Relaxed crystal structures

BaRu3O12 (R3c), relaxed in r2SCAN:
{"group": "R3c", "cell": {"a": 8.869, "c": 31.232}, "sites": [["Ba", "6a", 0, 0, 0], ["Ru", "18b", 0.01, 0.318, 0.1051], ["O", "18b", 0.0273, 0.4727, 0.8175], ["O", "18b", 0.0686, 0.2346, 0.0629], ["O", "18b", 0.0915, 0.5375, 0.0978], ["O", "18b", 0.093, 0.5397, 0.4468]]}
